Relaxed point defects in Y3Ni13Ru2 (Cmmm)

Each is one defect in a periodic cell, named by the atoms that it adds and removes. Nearby atoms may have rearranged, and its site needn't be the most stable one. Unless it was free, the lattice is the bulk crystal's, which may come from another functional.

One interstitial H atom (HNi26Ru4Y6, net moment 14.4 μB), relaxed in r2SCAN with the lattice free:
37
Lattice="0 0 7.9472 -7.3351 -4.2823 -3.9736 -14.6703 -17.1291 -15.8943" pbc="T T T"
Ni -19.566 -19.948 -15.902
Ni -17.143 -18.566 -15.902
Ru -17.087 -17.133 -13.907
Ni -14.669 -14.404 -11.909
Y -12.272 -12.85 -11.925
Ru -17.09 -17.133 -9.95
Ni -15.872 -14.994 -9.916
Ni -13.465 -14.994 -9.916
Ni -14.669 -12.85 -9.945
Ni -14.669 -14.236 -7.961
Y -12.247 -12.85 -7.959
Ni -9.771 -11.383 -7.955
Ni -12.194 -10.002 -7.955
Y -9.73 -8.568 -7.951
Ni -15.869 -15.004 -5.996
Ni -13.469 -15.004 -5.996
Ni -14.669 -12.85 -5.993
Ni -11.002 -10.709 -5.968
Ni -8.537 -6.425 -5.943
Ni -6.13 -6.425 -5.943
H -14.669 -12.85 -4.368
Ni -9.808 -11.417 -3.982
Ni -12.231 -10.036 -3.981
Y -9.756 -8.568 -3.985
Ni -7.334 -7.182 -3.988
Ni -11.001 -10.71 -1.994
Ni -8.533 -6.415 -2.022
Ni -6.134 -6.415 -2.022
Ru -4.915 -4.286 -1.986
Ni -7.334 -7.015 0.012
Y -7.334 -4.286 -0.007
Ru -4.913 -4.286 1.971
Ni -3.666 -2.145 1.979
Y -7.334 -4.286 3.963
Ni -4.859 -2.852 3.966
Ni -2.436 -1.471 3.966
Ni -3.666 -2.145 5.953
